Relaxed structures from a DFT study of an O vacancy in amorphous In-Ga-Zn oxide (In:Ga:Zn = 1:3:2)

They can include metastable forms and reference structures, such as a clean host or a free molecule. Learned potentials proposed many of the starting structures, and made any amorphous part.

A periodic cell (Ga36In12O95Zn24), relaxed in r2SCAN:
167
Lattice="12.8947 0 0 0 12.8947 0 0 0 12.8947" pbc="T T T"
O 11.646 0.163 0.13
O 6.632 10.044 0.147
O 9.342 10.665 0.086
O 9.641 2.845 0.334
Ga 10.551 4.469 0.262
O 11.186 8.386 0.291
O 6.307 6.883 0.495
O 3.271 7.391 0.61
O 6.305 12.709 0.572
Zn 3.47 3.178 0.737
Ga 0.689 4.904 0.834
O 7.019 2.926 0.862
O 12.162 3.736 0.944
In 5.114 8.51 0.994
O 4.12 10.359 1.116
O 0.9 9.699 1.199
Zn 2.312 11.165 1.157
Ga 7.647 11.413 1.309
O 8.944 0.007 1.548
Ga 6.152 1.368 1.484
In 6.762 5.027 1.494
O 0.322 6.577 1.537
Ga 10.067 9.608 1.506
O 10.257 5.728 1.589
O 2.203 4.343 1.661
Ga 11.495 7.09 1.669
Zn 1.825 7.919 1.712
Ga 10.738 12.556 1.672
O 0.866 1.527 1.939
O 4.475 1.983 2.058
Zn 8.846 1.954 2.076
O 11.281 10.871 2.118
O 8.435 9.81 2.352
O 5.074 4.65 2.738
In 12.155 2.565 2.842
Zn 4.645 11.392 2.816
O 2.891 12.211 2.776
O 11.055 8.366 2.892
Zn 2.458 1.177 2.952
O 4.962 7.824 3.034
O 6.523 11.399 2.973
O 7.157 1.481 3.067
O 11.198 0.637 3.171
Ga 9.611 5.045 3.248
O 7.863 5.552 3.195
In 12.76 9.864 3.21
O 9.964 3.198 3.326
Ga 1.92 4.35 3.458
O 1.487 8.569 3.546
Ga 4.679 3.038 3.609
O 0.109 4.333 3.707
Ga 4.534 6.156 3.657
O 2.835 2.873 4.045
O 2.707 5.928 3.974
Ga 7.664 10.253 3.992
O 0.657 11.601 4.117
O 10.772 5.9 4.389
Ga 12.366 0.065 4.501
Ga 7.374 0.388 4.5
Zn 4.599 8.888 4.592
O 8.553 11.834 4.559
O 0.059 1.753 4.73
O 4.039 10.722 4.667
Ga 2.408 11.603 4.838
Ga 1.836 7.357 4.853
In 10.74 7.886 4.997
O 5.474 2.536 5.129
Zn 7.316 6.093 5.081
O 9.023 9.196 5.195
O 11.72 9.71 5.158
Zn 9.453 2.915 5.347
Ga 12.257 4.992 5.287
O 5.34 5.86 5.302
O 6.459 9.511 5.37
O 2.698 0.424 5.49
O 0.354 6.655 5.669
In 10.009 11.013 5.734
O 8.14 1.558 5.828
O 8.293 4.55 5.801
O 3.381 7.874 5.771
O 6.086 12.671 5.761
O 11.675 12.242 6.095
In 1.415 2.141 6.203
Zn 6.855 3.305 6.218
O 10.859 3.974 6.243
Ga 7.7 8.23 6.23
Zn 5.316 10.938 6.226
In 4.434 1.174 6.375
O 1.807 10.61 6.446
Zn 12.837 10.505 6.509
O 0.458 4.097 6.616
Ga 4.315 6.549 6.701
Zn 9.594 5.48 6.948
O 10.719 7.125 6.958
O 3.154 2.648 7.106
Zn 1.109 5.771 7.403
In 7.375 0.223 7.488
O 3.041 5.514 7.508
O 9.245 11.805 7.532
O 0.014 1.627 7.73
Ga 11.813 3.159 7.665
Zn 11.204 0.229 7.782
O 4.298 10.855 7.866
O 6.417 3.82 8.005
O 8.315 8.815 8.009
Ga 2.641 10.081 7.99
O 5.441 1.049 8.135
O 10.347 1.931 8.1
O 5.469 6.99 8.057
O 12.301 9.589 8.189
Ga 11.83 7.763 8.295
Ga 3.152 3.921 8.381
Zn 6.748 5.576 8.621
O 6.805 11.345 8.605
O 2.939 8.415 8.662
Ga 8.45 10.57 8.675
O 8.72 5.911 8.771
O 0.371 6.768 8.826
O 7.719 1.39 9.122
O 11.643 4.333 9.07
Ga 6.138 2.412 9.19
Ga 8.925 7.688 9.365
Ga 5.28 10.738 9.445
O 11.96 12.336 9.41
O 1.721 3.622 9.488
Ga 4.519 7.742 9.506
Zn 0.296 1.052 9.587
Ga 9.369 1.841 9.628
Ga 12.772 10.699 9.607
O 1.736 10.754 9.559
O 4.344 3.345 9.721
O 10.709 7.67 9.763
O 2.143 0.639 9.87
Zn 10.029 4.944 9.935
Zn 1.684 7.635 9.982
O 5.521 9.089 10.19
O 9.121 10.419 10.322
O 6.116 5.829 10.512
Zn 2.795 2.304 10.568
In 0.132 4.244 10.619
O 3.375 6.7 10.567
O 9.223 3.362 10.655
Ga 2.588 12.009 10.729
O 4.401 11.638 10.838
O 9.768 0.687 10.989
O 6.466 2.938 11.043
Ga 5.222 4.311 11.053
O 8.232 7.808 11.079
O 12.649 2.172 11.236
O 12.129 10.49 11.334
Zn 11.598 7.244 11.408
In 10.428 11.708 11.413
O 0.495 8.018 11.474
O 11.207 5.32 11.633
Ga 7.21 6.523 11.827
Zn 8.037 9.637 11.776
O 1.37 5.221 12.048
Zn 10.902 1.774 12.109
Ga 8.003 3.254 12.098
Ga 3.075 6.062 12.253
O 2.621 2.034 12.414
O 1.784 12.034 12.401
O 4.304 4.659 12.575
O 8.099 5.077 12.623
Ga 12.826 9.358 12.578
Zn 5.185 11.351 12.583
In 0.843 1.015 12.825

A periodic cell (Ga36In12O95Zn24), relaxed in HSE06:
167
Lattice="12.8947 0 0 0 12.8947 0 0 0 12.8947" pbc="T T T"
O 11.645 0.159 0.14
O 9.346 10.659 0.096
O 6.633 10.036 0.16
O 9.655 2.856 0.324
Ga 10.581 4.46 0.272
O 11.18 8.395 0.296
O 6.297 6.882 0.501
O 3.267 7.391 0.6
O 6.317 12.707 0.578
Zn 3.469 3.178 0.73
Ga 0.695 4.908 0.833
O 7.049 2.923 0.873
O 12.178 3.737 0.961
In 5.103 8.501 1
O 4.119 10.349 1.112
O 0.885 9.703 1.193
Zn 2.311 11.16 1.157
Ga 7.642 11.408 1.322
Ga 6.171 1.367 1.484
In 6.783 5.034 1.499
O 0.309 6.576 1.525
Ga 10.07 9.616 1.521
O 8.951 0.001 1.553
O 10.269 5.725 1.585
O 2.2 4.34 1.661
Ga 11.49 7.098 1.662
Zn 1.807 7.921 1.691
Ga 10.741 12.556 1.681
O 0.863 1.526 1.931
O 4.502 1.994 2.041
Zn 8.849 1.959 2.072
O 11.284 10.873 2.133
O 8.443 9.818 2.364
O 5.102 4.655 2.739
In 12.173 2.558 2.849
Zn 4.632 11.374 2.819
O 2.884 12.21 2.785
O 11.05 8.366 2.889
Zn 2.441 1.17 2.964
O 4.949 7.822 3.03
O 6.514 11.378 2.966
O 7.164 1.468 3.071
O 11.215 0.642 3.171
Ga 9.632 5.047 3.245
O 7.887 5.555 3.181
In 12.758 9.86 3.215
O 9.976 3.203 3.328
Ga 1.925 4.338 3.455
O 1.461 8.55 3.536
Ga 4.694 3.037 3.592
O 0.119 4.312 3.722
Ga 4.534 6.152 3.651
O 2.856 2.87 4.022
O 2.712 5.916 3.96
Ga 7.657 10.261 3.995
O 0.658 11.586 4.129
O 10.78 5.911 4.39
Ga 12.371 0.054 4.498
Ga 7.381 0.403 4.52
Zn 4.606 8.878 4.602
O 8.543 11.838 4.564
O 0.102 1.726 4.716
O 4.028 10.71 4.671
Ga 1.837 7.342 4.833
Ga 2.409 11.606 4.852
In 10.716 7.896 4.988
O 5.475 2.544 5.122
Zn 7.316 6.088 5.064
O 9.021 9.209 5.203
O 11.704 9.71 5.152
Zn 9.452 2.931 5.348
Ga 12.262 4.993 5.291
O 5.338 5.87 5.294
O 6.46 9.514 5.372
O 2.709 0.421 5.508
O 0.374 6.631 5.664
In 9.995 11.021 5.734
O 8.14 1.564 5.842
O 8.291 4.552 5.796
O 3.377 7.851 5.755
O 6.088 12.681 5.766
O 11.655 12.243 6.079
In 1.407 2.131 6.22
Zn 6.856 3.304 6.228
Ga 7.704 8.243 6.242
Zn 5.308 10.949 6.218
O 10.861 3.989 6.253
In 4.437 1.196 6.366
Zn 12.827 10.496 6.502
O 1.798 10.626 6.458
O 0.451 4.086 6.622
Ga 4.309 6.536 6.696
Zn 9.586 5.498 6.94
O 10.718 7.145 6.944
O 3.143 2.649 7.099
Zn 1.113 5.77 7.399
In 7.364 0.219 7.494
O 3.044 5.499 7.509
O 9.222 11.792 7.523
O 0.012 1.636 7.73
Ga 11.814 3.171 7.673
Zn 11.222 0.242 7.771
O 4.294 10.861 7.866
O 6.428 3.824 8.015
O 8.311 8.819 8.026
Ga 2.635 10.102 7.997
O 5.449 1.071 8.115
O 10.356 1.935 8.111
O 5.449 6.983 8.056
O 12.297 9.598 8.191
Ga 11.82 7.779 8.288
Ga 3.15 3.91 8.383
Zn 6.747 5.583 8.629
O 2.928 8.432 8.65
O 6.799 11.354 8.615
Ga 8.439 10.574 8.684
O 8.729 5.911 8.777
O 0.363 6.79 8.802
O 7.72 1.386 9.117
O 11.662 4.322 9.093
Ga 6.148 2.416 9.189
Ga 8.922 7.684 9.372
Ga 5.272 10.747 9.443
O 11.982 12.34 9.383
O 1.732 3.618 9.502
Ga 4.498 7.758 9.487
Zn 0.31 1.04 9.583
Ga 9.367 1.828 9.628
Ga 12.768 10.707 9.606
O 1.731 10.757 9.57
O 4.35 3.34 9.716
O 10.704 7.681 9.758
O 2.153 0.629 9.873
Zn 10.035 4.922 9.94
Zn 1.671 7.642 9.969
O 5.502 9.095 10.17
O 9.103 10.438 10.332
O 6.114 5.82 10.517
Zn 2.81 2.289 10.569
In 0.143 4.211 10.634
O 3.363 6.727 10.564
O 9.215 3.347 10.653
Ga 2.589 12.005 10.738
O 4.399 11.635 10.844
O 9.789 0.669 10.973
O 6.467 2.936 11.047
Ga 5.224 4.304 11.048
O 8.218 7.803 11.078
O 12.657 2.16 11.248
O 12.12 10.508 11.332
Zn 11.605 7.232 11.393
In 10.409 11.696 11.431
O 0.48 8.039 11.466
O 11.216 5.311 11.641
Ga 7.191 6.526 11.83
Zn 8.04 9.628 11.789
O 1.361 5.226 12.045
Zn 10.9 1.754 12.11
Ga 8.005 3.264 12.1
Ga 3.071 6.068 12.238
O 2.611 2.035 12.414
O 1.787 12.047 12.407
O 4.282 4.658 12.548
O 8.072 5.081 12.623
Ga 12.806 9.367 12.575
Zn 5.197 11.348 12.588
In 0.847 1.014 12.828
